Relaxed crystal structures

PbNi(SeO3)2 (Cmc21), relaxed in r2SCAN+U:
{"group": "Cmc2_1", "cell": {"a": 5.48, "b": 9.212, "c": 11.519}, "sites": [["Pb", "4a", 0, 0.1727, 0], ["Ni", "4a", 0, 0.1665, 0.3164], ["Se", "4a", 0, 0.1694, 0.6607], ["Se", "4a", 0, 0.4864, 0.8531], ["O", "4a", 0, 0.0633, 0.7813], ["O", "4a", 0, 0.35, 0.4208], ["O", "8b", 0.2287, 0.3963, 0.9267], ["O", "8b", 0.2478, 0.2791, 0.685]]}

PbNi3O6 (P-1), relaxed in r2SCAN+U:
{"group": "P-1", "cell": {"a": 6.607, "b": 6.3, "c": 5.979, "alpha": 89.98, "beta": 102.94, "gamma": 76.41}, "sites": [["Pb", "2i", 0.3077, 0.1781, 0.3036], ["Ni", "2i", 0.3114, 0.6703, 0.3234], ["Ni", "2i", 0.1786, 0.9615, 0.7946], ["Ni", "2i", 0.1907, 0.4512, 0.7886], ["O", "2i", 0.3245, 0.9033, 0.095], ["O", "2i", 0.3212, 0.4413, 0.0925], ["O", "2i", 0.3355, 0.9088, 0.5636], ["O", "2i", 0.3511, 0.419, 0.5666], ["O", "2i", 0.9708, 0.2586, 0.265], ["O", "2i", 0.9761, 0.7537, 0.2421]]}

Pb2NiO4 (P-1), relaxed in r2SCAN+U:
{"group": "P-1", "cell": {"a": 5.517, "b": 6.276, "c": 6.363, "alpha": 76.33, "beta": 89.98, "gamma": 83.04}, "sites": [["Pb", "2i", 0.2065, 0.4495, 0.2702], ["Pb", "2i", 0.2551, 0.0031, 0.8608], ["Ni", "2i", 0.254, 0.968, 0.3864], ["O", "2i", 0.0622, 0.1857, 0.5651], ["O", "2i", 0.0687, 0.1766, 0.0972], ["O", "2i", 0.4337, 0.808, 0.17], ["O", "2i", 0.4635, 0.8173, 0.6598]]}
